Relaxed structures from a DFT study of the gas-phase oxidative addition Rh(Me-amd)(CO) + Si2H6 → Rh(Me-amd)(SiH3)2(CO); Me-amd: N,N'-dimethylacetamidinate

They can include metastable forms and fragments. Learned potentials proposed many of the starting structures.

A free molecule (5 C, 15 H, 2 N, 1 O, 1 Rh and 2 Si atoms, singlet), relaxed in ωB97X-D3(BJ):
26
pbc="F F F"
Rh -0.766 0.739 -0.339
C -1.857 -1.185 2.162
H -1.298 -0.762 3.017
H -1.998 -2.264 2.349
H -2.854 -0.723 2.15
N -1.214 -0.947 0.886
C 0.021 -1.372 0.644
C 0.809 -2.239 1.586
H 1.659 -2.717 1.083
H 0.167 -3.017 2.024
H 1.197 -1.622 2.412
N 0.495 -0.874 -0.503
C 1.883 -0.994 -0.892
H 2.023 -0.481 -1.854
H 2.171 -2.049 -1.039
H 2.58 -0.541 -0.163
C -2.021 2.077 -0.021
O -2.773 2.919 0.152
Si -0.704 1.346 -2.561
H 0.347 0.595 -3.296
H -0.57 2.782 -2.943
H -2.038 0.897 -3.057
Si 0.864 2.35 -0.495
H 1.662 2.03 0.729
H 0.403 3.76 -0.388
H 1.814 2.293 -1.643
